Relaxed structures from a DFT study of an adlayer of atomic F on Mo/N-terminated β-Mo2N(001)

They can include metastable forms and reference structures, such as a clean host or a free molecule. Learned potentials proposed many of the starting structures, and made any amorphous part.

A slab (F22Mo72N36), relaxed in rev-vdW-DF2 with the first 72 atoms held:
130
Lattice="12.0037 0 0 -3.0009 9.0027 0 0 0 27.5" pbc="T T F"
Mo 1.511 1.5 6
Mo 7.512 1.5 6
Mo -1.49 4.501 6
Mo 4.511 4.501 6
Mo 1.51 7.502 6
Mo 7.512 7.502 6
N 0.01 0 6.094
N 6.012 0 6.094
N 3.011 3.001 6.094
N 9.013 3.001 6.094
N 0.01 6.002 6.094
N 6.012 6.002 6.094
Mo 4.511 1.5 6.189
Mo 10.513 1.5 6.189
Mo 1.511 4.501 6.189
Mo 7.512 4.501 6.189
Mo -1.49 7.502 6.189
Mo 4.511 7.502 6.189
Mo 3.011 0 7.997
Mo 9.013 0 7.997
Mo 0.01 3.001 7.997
Mo 6.012 3.001 7.997
Mo 3.011 6.002 7.997
Mo 9.013 6.002 7.997
N 1.511 1.5 8.091
N 7.512 1.5 8.091
N -1.49 4.501 8.091
N 4.511 4.501 8.091
N 1.51 7.502 8.091
N 7.512 7.502 8.091
Mo 0.01 0 8.185
Mo 6.012 0 8.185
Mo 3.011 3.001 8.185
Mo 9.013 3.001 8.185
Mo 0.01 6.002 8.185
Mo 6.012 6.002 8.185
Mo 4.511 1.5 9.993
Mo 10.513 1.5 9.993
Mo 1.511 4.501 9.993
Mo 7.512 4.501 9.993
Mo -1.49 7.502 9.993
Mo 4.511 7.502 9.993
N 3.011 0 10.088
N 9.013 0 10.088
N 0.01 3.001 10.088
N 6.012 3.001 10.088
N 3.011 6.002 10.088
N 9.013 6.002 10.088
Mo 1.511 1.5 10.182
Mo 7.512 1.5 10.182
Mo -1.49 4.501 10.182
Mo 4.511 4.501 10.182
Mo 1.51 7.502 10.182
Mo 7.512 7.502 10.182
Mo 0.01 0 11.99
Mo 6.012 0 11.99
Mo 3.011 3.001 11.99
Mo 9.013 3.001 11.99
Mo 0.01 6.002 11.99
Mo 6.012 6.002 11.99
N 4.511 1.5 12.084
N 10.513 1.5 12.084
N 1.511 4.501 12.084
N 7.512 4.501 12.084
N -1.49 7.502 12.084
N 4.511 7.502 12.084
Mo 3.011 0 12.178
Mo 9.013 0 12.178
Mo 0.01 3.001 12.178
Mo 6.012 3.001 12.178
Mo 3.011 6.002 12.178
Mo 9.013 6.002 12.178
Mo 7.55 1.537 13.8
N 6.077 0.007 14.007
N 3.036 2.835 13.979
Mo 7.433 7.524 13.961
N -2.979 8.989 14.04
N 9.091 3.017 14.072
Mo 1.583 4.441 14.125
N 5.98 5.929 14.07
N 0.096 6.041 14.092
Mo 10.546 1.455 14.23
Mo 4.661 1.593 14.181
Mo 7.454 4.444 14.217
Mo 4.359 4.556 14.226
Mo 10.339 4.615 14.202
Mo 4.495 7.432 14.224
Mo -1.564 7.46 14.182
Mo 1.47 7.635 14.175
Mo 1.492 1.513 14.424
F 0.028 4.076 15.559
N -1.843 5.98 15.72
N 7.658 1.417 15.769
N 2.858 4.466 15.768
Mo 6.182 2.752 15.982
N 7.464 7.405 15.989
Mo 3.225 8.88 16.043
Mo 8.992 2.943 16.116
Mo 8.974 8.896 16.089
F 4.085 2.046 16.22
Mo 5.997 6.034 16.17
Mo 0.079 6.615 16.155
N 1.57 7.926 16.34
N 1.765 0.995 16.496
Mo 6.06 8.911 16.481
Mo 0.026 2.32 16.674
Mo 8.597 5.792 16.921
Mo 2.672 6.098 16.941
Mo 2.404 2.942 17.008
F 5.362 4.286 17.028
F 10.551 3.512 17.346
F 0.931 5.136 17.368
F 4.53 6.509 17.522
F 7.953 3.943 17.572
F 9.345 7.584 17.612
F 9.088 1.654 17.684
F 4.189 8.856 17.743
F 6.087 2.121 17.785
Mo -0.151 8.872 17.87
F 11.547 0.895 17.95
F 6.854 6.036 18.04
F 3.169 4.407 18.167
F -0.342 6.945 18.156
F 6.599 8.387 18.181
F 0.955 2.999 18.404
F 3.203 1.854 18.468
F 9.429 5.439 18.546
F 2.367 6.644 18.683
F 1.441 8.901 18.791
F -1.309 8.981 19.292

A slab (F22Mo72N36), relaxed in rev-vdW-DF2 with the first 72 atoms held:
130
Lattice="12.0037 0 0 -3.0009 9.0027 0 0 0 27.5" pbc="T T F"
Mo 1.511 1.5 6
Mo 7.512 1.5 6
Mo -1.49 4.501 6
Mo 4.511 4.501 6
Mo 1.51 7.502 6
Mo 7.512 7.502 6
N 0.01 0 6.094
N 6.012 0 6.094
N 3.011 3.001 6.094
N 9.013 3.001 6.094
N 0.01 6.002 6.094
N 6.012 6.002 6.094
Mo 4.511 1.5 6.189
Mo 10.513 1.5 6.189
Mo 1.511 4.501 6.189
Mo 7.512 4.501 6.189
Mo -1.49 7.502 6.189
Mo 4.511 7.502 6.189
Mo 3.011 0 7.997
Mo 9.013 0 7.997
Mo 0.01 3.001 7.997
Mo 6.012 3.001 7.997
Mo 3.011 6.002 7.997
Mo 9.013 6.002 7.997
N 1.511 1.5 8.091
N 7.512 1.5 8.091
N -1.49 4.501 8.091
N 4.511 4.501 8.091
N 1.51 7.502 8.091
N 7.512 7.502 8.091
Mo 0.01 0 8.185
Mo 6.012 0 8.185
Mo 3.011 3.001 8.185
Mo 9.013 3.001 8.185
Mo 0.01 6.002 8.185
Mo 6.012 6.002 8.185
Mo 4.511 1.5 9.993
Mo 10.513 1.5 9.993
Mo 1.511 4.501 9.993
Mo 7.512 4.501 9.993
Mo -1.49 7.502 9.993
Mo 4.511 7.502 9.993
N 3.011 0 10.088
N 9.013 0 10.088
N 0.01 3.001 10.088
N 6.012 3.001 10.088
N 3.011 6.002 10.088
N 9.013 6.002 10.088
Mo 1.511 1.5 10.182
Mo 7.512 1.5 10.182
Mo -1.49 4.501 10.182
Mo 4.511 4.501 10.182
Mo 1.51 7.502 10.182
Mo 7.512 7.502 10.182
Mo 0.01 0 11.99
Mo 6.012 0 11.99
Mo 3.011 3.001 11.99
Mo 9.013 3.001 11.99
Mo 0.01 6.002 11.99
Mo 6.012 6.002 11.99
N 4.511 1.5 12.084
N 10.513 1.5 12.084
N 1.511 4.501 12.084
N 7.512 4.501 12.084
N -1.49 7.502 12.084
N 4.511 7.502 12.084
Mo 3.011 0 12.178
Mo 9.013 0 12.178
Mo 0.01 3.001 12.178
Mo 6.012 3.001 12.178
Mo 3.011 6.002 12.178
Mo 9.013 6.002 12.178
Mo 7.534 1.502 13.78
Mo 1.503 7.524 13.91
N 3.007 2.918 13.958
N 9.063 3.017 14.048
N -0.015 5.987 14.044
N 3.032 9.001 14.022
N 8.996 8.973 14.031
Mo 1.517 1.536 14.067
Mo 4.308 4.553 14.078
N 5.954 5.932 14.131
Mo 4.633 1.628 14.164
Mo 10.601 1.558 14.226
Mo 7.485 4.435 14.184
Mo 7.446 7.555 14.15
Mo 1.494 4.511 14.321
Mo 10.399 4.586 14.343
Mo -1.604 7.44 14.259
Mo 4.486 7.446 14.25
N 3.011 4.571 15.707
N 7.588 1.343 15.758
N 9.924 6 15.812
Mo 6.288 2.858 15.902
N 1.34 7.679 15.918
Mo 5.998 0.034 16.038
Mo 0.047 0.196 16.12
N 1.721 1.568 16.12
Mo 9.059 2.642 16.139
Mo 0.001 6.19 16.099
F 4.167 2.289 16.163
Mo 6.218 6.242 16.164
N 7.583 7.712 16.238
Mo 0.151 2.917 16.256
Mo 2.809 6.393 16.502
F 5.273 4.452 16.563
Mo 5.868 8.937 16.626
Mo -0.243 8.747 16.914
Mo 2.622 3.146 17.08
F 8.523 4.25 17.317
F 10.559 2.964 17.428
F -0.043 4.717 17.366
F 4.586 0.488 17.505
Mo 8.735 6.214 17.504
F 4.623 6.425 17.48
F -1.986 7.846 17.518
F 4.026 8.991 17.729
F 6.34 2.65 17.774
F 11.565 0.717 17.883
F 8.735 1.683 17.869
F 2.365 4.865 17.996
F 6.855 5.698 18.045
F 0.134 7.064 17.978
F 1.016 2.754 18.189
F 2.502 7.172 18.181
F 6.267 8.332 18.328
F 2.369 0.411 18.6
F 3.556 2.752 18.635
F 9.969 5.494 18.7
F 8.322 7.306 18.936

A slab (F22Mo72N36), relaxed in rev-vdW-DF2 with the first 72 atoms held:
130
Lattice="12.0037 0 0 -3.0009 9.0027 0 0 0 27.5" pbc="T T F"
Mo 1.511 1.5 6
Mo 7.512 1.5 6
Mo -1.49 4.501 6
Mo 4.511 4.501 6
Mo 1.51 7.502 6
Mo 7.512 7.502 6
N 0.01 0 6.094
N 6.012 0 6.094
N 3.011 3.001 6.094
N 9.013 3.001 6.094
N 0.01 6.002 6.094
N 6.012 6.002 6.094
Mo 4.511 1.5 6.189
Mo 10.513 1.5 6.189
Mo 1.511 4.501 6.189
Mo 7.512 4.501 6.189
Mo -1.49 7.502 6.189
Mo 4.511 7.502 6.189
Mo 3.011 0 7.997
Mo 9.013 0 7.997
Mo 0.01 3.001 7.997
Mo 6.012 3.001 7.997
Mo 3.011 6.002 7.997
Mo 9.013 6.002 7.997
N 1.511 1.5 8.091
N 7.512 1.5 8.091
N -1.49 4.501 8.091
N 4.511 4.501 8.091
N 1.51 7.502 8.091
N 7.512 7.502 8.091
Mo 0.01 0 8.185
Mo 6.012 0 8.185
Mo 3.011 3.001 8.185
Mo 9.013 3.001 8.185
Mo 0.01 6.002 8.185
Mo 6.012 6.002 8.185
Mo 4.511 1.5 9.993
Mo 10.513 1.5 9.993
Mo 1.511 4.501 9.993
Mo 7.512 4.501 9.993
Mo -1.49 7.502 9.993
Mo 4.511 7.502 9.993
N 3.011 0 10.088
N 9.013 0 10.088
N 0.01 3.001 10.088
N 6.012 3.001 10.088
N 3.011 6.002 10.088
N 9.013 6.002 10.088
Mo 1.511 1.5 10.182
Mo 7.512 1.5 10.182
Mo -1.49 4.501 10.182
Mo 4.511 4.501 10.182
Mo 1.51 7.502 10.182
Mo 7.512 7.502 10.182
Mo 0.01 0 11.99
Mo 6.012 0 11.99
Mo 3.011 3.001 11.99
Mo 9.013 3.001 11.99
Mo 0.01 6.002 11.99
Mo 6.012 6.002 11.99
N 4.511 1.5 12.084
N 10.513 1.5 12.084
N 1.511 4.501 12.084
N 7.512 4.501 12.084
N -1.49 7.502 12.084
N 4.511 7.502 12.084
Mo 3.011 0 12.178
Mo 9.013 0 12.178
Mo 0.01 3.001 12.178
Mo 6.012 3.001 12.178
Mo 3.011 6.002 12.178
Mo 9.013 6.002 12.178
Mo 7.543 1.488 13.793
N 3.013 2.895 13.941
Mo 1.513 7.53 13.853
N 9.068 3.025 14.041
Mo 4.321 4.528 13.994
N -0.015 6.005 14.042
N 6.024 0.006 14.129
Mo 1.521 1.538 14.104
N 5.935 5.92 14.13
Mo 7.44 7.543 14.148
N 8.973 8.979 14.057
Mo 4.668 1.613 14.177
Mo 10.618 1.589 14.219
Mo 7.495 4.441 14.171
Mo -1.616 7.459 14.242
Mo 4.48 7.471 14.232
Mo 1.503 4.534 14.301
Mo 10.397 4.61 14.353
N 3.055 4.566 15.631
N 7.591 1.317 15.777
N 9.916 6.046 15.805
N 1.292 7.795 15.825
Mo 6.299 2.841 15.886
Mo 0.12 0.266 16.121
N 1.755 1.669 16.145
F 4.167 2.359 16.147
Mo 9.063 2.657 16.135
Mo -0.01 6.265 16.09
Mo 6.231 6.271 16.141
N 7.567 7.791 16.23
Mo 6.012 0.014 16.313
Mo 0.153 2.989 16.255
Mo 2.801 6.408 16.266
F 5.313 4.47 16.474
Mo 5.849 8.943 16.673
Mo -0.311 8.812 16.923
Mo 2.625 3.257 17.06
F 8.475 4.3 17.259
F 10.559 3.094 17.401
F -0.05 4.818 17.367
F 4.54 6.38 17.364
F 4.455 0.649 17.547
Mo 8.682 6.268 17.48
F -2.009 7.87 17.532
F 6.348 2.747 17.768
F 2.609 7.591 17.827
F 6.995 0.387 17.917
F 11.516 0.795 17.855
F 8.867 1.724 17.887
F 2.346 5.089 17.885
F 6.808 5.734 18.039
F 0.191 7.148 17.967
F 1.028 2.889 18.198
F 6.109 8.271 18.373
F 2.282 0.489 18.608
F 3.551 2.95 18.636
F 9.887 5.523 18.696
F 8.261 7.373 18.898

A slab (F24Mo72N36), relaxed in rev-vdW-DF2 with the first 72 atoms held:
132
Lattice="12.0037 0 0 -3.0009 9.0027 0 0 0 27.5" pbc="T T F"
Mo 1.511 1.5 6
Mo 7.512 1.5 6
Mo -1.49 4.501 6
Mo 4.511 4.501 6
Mo 1.51 7.502 6
Mo 7.512 7.502 6
N 0.01 0 6.094
N 6.012 0 6.094
N 3.011 3.001 6.094
N 9.013 3.001 6.094
N 0.01 6.002 6.094
N 6.012 6.002 6.094
Mo 4.511 1.5 6.189
Mo 10.513 1.5 6.189
Mo 1.511 4.501 6.189
Mo 7.512 4.501 6.189
Mo -1.49 7.502 6.189
Mo 4.511 7.502 6.189
Mo 3.011 0 7.997
Mo 9.013 0 7.997
Mo 0.01 3.001 7.997
Mo 6.012 3.001 7.997
Mo 3.011 6.002 7.997
Mo 9.013 6.002 7.997
N 1.511 1.5 8.091
N 7.512 1.5 8.091
N -1.49 4.501 8.091
N 4.511 4.501 8.091
N 1.51 7.502 8.091
N 7.512 7.502 8.091
Mo 0.01 0 8.185
Mo 6.012 0 8.185
Mo 3.011 3.001 8.185
Mo 9.013 3.001 8.185
Mo 0.01 6.002 8.185
Mo 6.012 6.002 8.185
Mo 4.511 1.5 9.993
Mo 10.513 1.5 9.993
Mo 1.511 4.501 9.993
Mo 7.512 4.501 9.993
Mo -1.49 7.502 9.993
Mo 4.511 7.502 9.993
N 3.011 0 10.088
N 9.013 0 10.088
N 0.01 3.001 10.088
N 6.012 3.001 10.088
N 3.011 6.002 10.088
N 9.013 6.002 10.088
Mo 1.511 1.5 10.182
Mo 7.512 1.5 10.182
Mo -1.49 4.501 10.182
Mo 4.511 4.501 10.182
Mo 1.51 7.502 10.182
Mo 7.512 7.502 10.182
Mo 0.01 0 11.99
Mo 6.012 0 11.99
Mo 3.011 3.001 11.99
Mo 9.013 3.001 11.99
Mo 0.01 6.002 11.99
Mo 6.012 6.002 11.99
N 4.511 1.5 12.084
N 10.513 1.5 12.084
N 1.511 4.501 12.084
N 7.512 4.501 12.084
N -1.49 7.502 12.084
N 4.511 7.502 12.084
Mo 3.011 0 12.178
Mo 9.013 0 12.178
Mo 0.01 3.001 12.178
Mo 6.012 3.001 12.178
Mo 3.011 6.002 12.178
Mo 9.013 6.002 12.178
Mo 1.556 1.522 13.947
Mo 7.558 1.522 13.947
Mo -1.391 4.324 13.883
Mo 4.61 4.324 13.883
N 2.997 3.016 14.021
N 8.999 3.016 14.021
N 5.941 0.019 14.094
N 11.943 0.018 14.094
N -0.087 5.966 14.083
N 5.915 5.966 14.083
Mo 1.433 7.52 14.146
Mo 7.435 7.52 14.146
Mo -1.459 7.66 14.104
Mo 4.542 7.66 14.104
Mo 1.54 4.528 14.235
Mo 7.542 4.528 14.235
Mo 4.545 1.58 14.311
Mo 10.546 1.58 14.311
F 3.885 6.112 15.527
F 9.887 6.112 15.527
N 1.622 1.491 15.944
N 7.624 1.491 15.944
Mo 5.953 0.049 16.224
Mo 11.955 0.049 16.223
Mo -0.049 2.915 16.158
Mo 5.953 2.915 16.158
F 2.586 4.205 16.151
F 8.588 4.205 16.151
Mo -0.237 5.536 16.154
Mo 5.765 5.536 16.154
Mo -0.059 8.926 16.167
Mo 5.943 8.925 16.167
Mo 2.167 6.338 16.585
Mo 8.169 6.338 16.584
F -0.788 7.255 17.209
F 5.214 7.254 17.209
N 1.492 8.065 17.237
N 7.494 8.065 17.237
Mo 3.205 2.507 17.275
Mo 9.207 2.507 17.275
N -1.245 4.094 17.336
N 4.757 4.094 17.336
F 5.071 1.674 17.665
F 11.073 1.674 17.665
F 1.304 3.031 17.811
F 7.306 3.031 17.811
F 0.872 5.547 17.855
F 6.874 5.546 17.855
F -2.356 8.944 17.963
F 3.646 8.944 17.963
F 2.779 0.777 18.091
F 8.781 0.776 18.091
F 3.238 6.076 18.117
F 9.24 6.076 18.117
F 1.45 8.129 18.637
F 7.452 8.129 18.636
F -0.814 4.185 18.669
F 5.188 4.185 18.669
F 3.357 2.829 19.094
F 9.359 2.829 19.094

A slab (F24Mo72N36), relaxed in rev-vdW-DF2 with the first 72 atoms held:
132
Lattice="12.0037 0 0 -3.0009 9.0027 0 0 0 27.5" pbc="T T F"
Mo 1.511 1.5 6
Mo 7.512 1.5 6
Mo -1.49 4.501 6
Mo 4.511 4.501 6
Mo 1.51 7.502 6
Mo 7.512 7.502 6
N 0.01 0 6.094
N 6.012 0 6.094
N 3.011 3.001 6.094
N 9.013 3.001 6.094
N 0.01 6.002 6.094
N 6.012 6.002 6.094
Mo 4.511 1.5 6.189
Mo 10.513 1.5 6.189
Mo 1.511 4.501 6.189
Mo 7.512 4.501 6.189
Mo -1.49 7.502 6.189
Mo 4.511 7.502 6.189
Mo 3.011 0 7.997
Mo 9.013 0 7.997
Mo 0.01 3.001 7.997
Mo 6.012 3.001 7.997
Mo 3.011 6.002 7.997
Mo 9.013 6.002 7.997
N 1.511 1.5 8.091
N 7.512 1.5 8.091
N -1.49 4.501 8.091
N 4.511 4.501 8.091
N 1.51 7.502 8.091
N 7.512 7.502 8.091
Mo 0.01 0 8.185
Mo 6.012 0 8.185
Mo 3.011 3.001 8.185
Mo 9.013 3.001 8.185
Mo 0.01 6.002 8.185
Mo 6.012 6.002 8.185
Mo 4.511 1.5 9.993
Mo 10.513 1.5 9.993
Mo 1.511 4.501 9.993
Mo 7.512 4.501 9.993
Mo -1.49 7.502 9.993
Mo 4.511 7.502 9.993
N 3.011 0 10.088
N 9.013 0 10.088
N 0.01 3.001 10.088
N 6.012 3.001 10.088
N 3.011 6.002 10.088
N 9.013 6.002 10.088
Mo 1.511 1.5 10.182
Mo 7.512 1.5 10.182
Mo -1.49 4.501 10.182
Mo 4.511 4.501 10.182
Mo 1.51 7.502 10.182
Mo 7.512 7.502 10.182
Mo 0.01 0 11.99
Mo 6.012 0 11.99
Mo 3.011 3.001 11.99
Mo 9.013 3.001 11.99
Mo 0.01 6.002 11.99
Mo 6.012 6.002 11.99
N 4.511 1.5 12.084
N 10.513 1.5 12.084
N 1.511 4.501 12.084
N 7.512 4.501 12.084
N -1.49 7.502 12.084
N 4.511 7.502 12.084
Mo 3.011 0 12.178
Mo 9.013 0 12.178
Mo 0.01 3.001 12.178
Mo 6.012 3.001 12.178
Mo 3.011 6.002 12.178
Mo 9.013 6.002 12.178
Mo 1.558 1.511 13.927
Mo 4.585 4.316 13.867
Mo 7.542 1.53 13.978
N 2.992 3.006 14.021
Mo -1.384 4.277 14.026
N 5.944 0.039 14.096
N -0.075 5.96 14.069
N 5.858 5.968 14.08
Mo 1.442 7.542 14.098
Mo 7.427 7.495 14.112
Mo -1.406 7.638 14.129
Mo 4.529 7.688 14.108
N 8.987 8.945 14.101
Mo 10.547 1.437 14.211
N 9.031 3.003 14.156
Mo 1.531 4.531 14.204
Mo 7.446 4.558 14.189
Mo 4.498 1.528 14.309
F 9.787 6.086 15.512
F 3.804 6.171 15.495
N 1.636 1.504 15.936
N 7.595 1.537 15.966
Mo 0.086 2.956 16.03
F 2.546 4.271 16.114
Mo 5.666 5.629 16.144
Mo -0.214 5.763 16.097
Mo 11.965 0.109 16.246
F 8.25 4.327 16.187
Mo -0.084 8.948 16.17
Mo 5.919 8.98 16.226
Mo 5.985 0.128 16.268
Mo 5.937 3.001 16.269
Mo 9.533 2.802 16.425
Mo 2.147 6.435 16.616
Mo 8.105 6.44 16.571
N -1.123 4.228 17.092
F 5.12 7.277 17.244
Mo 3.165 2.569 17.254
N 4.63 4.218 17.337
F -0.828 7.312 17.268
N 7.493 8.13 17.283
N 1.479 8.159 17.269
F 11.068 1.714 17.475
F 4.935 1.706 17.681
F 1.253 3.127 17.75
F 6.809 5.629 17.831
F 6.818 3.115 17.911
F 0.828 5.647 17.856
F 0.611 0.026 18.001
F 6.565 0.087 18.034
F 8.766 0.579 18.01
F 2.721 0.83 18.062
F 9.216 6.073 18.05
F 9.099 2.929 18.215
F 3.144 6.193 18.194
F -0.929 4.207 18.487
F 4.96 4.444 18.672
F 1.404 8.221 18.66
F 7.486 8.159 18.667
F 3.282 2.889 19.075
